Relaxed structures: I4/mmm MoSi2(001) on Fm-3m SrSe(100)

2 cells of MoSi2(001) on 1 of SrSe(100), with [1-10] along [011]; the film is strained by −2.3% and −2.3% in the plane and +1.2% along its normal. The learned potential PET-MAD placed the film on the substrate, for up to three pairs of terminations. DFT then relaxed up to 6 Å on each side of the interface, with the rest of the substrate held and the rest of the film rigid, and the same atoms of each slab alone.

The strained slab of I4/mmm MoSi2(001) alone (6 Mo and 12 Si atoms), relaxed in r2SCAN+rVV10:
18
Lattice="4.4203 0 0 0 4.4203 0 0 0 24" pbc="T T F"
Si 4.098 0.029 6.83
Si 1.888 2.239 6.83
Mo 1.887 0.029 8.083
Mo 4.098 2.239 8.083
Si 4.097 0.029 9.359
Si 1.887 2.239 9.359
Si 1.885 0.029 10.673
Si 4.096 2.239 10.673
Mo 4.095 0.029 11.999
Mo 1.885 2.239 11.999
Si 1.885 0.028 13.291
Si 4.095 2.238 13.291
Si 4.093 0.026 14.611
Si 1.883 2.237 14.611
Mo 1.881 0.026 15.863
Mo 4.091 2.237 15.863
Si 4.093 0.026 17.152
Si 1.883 2.236 17.152
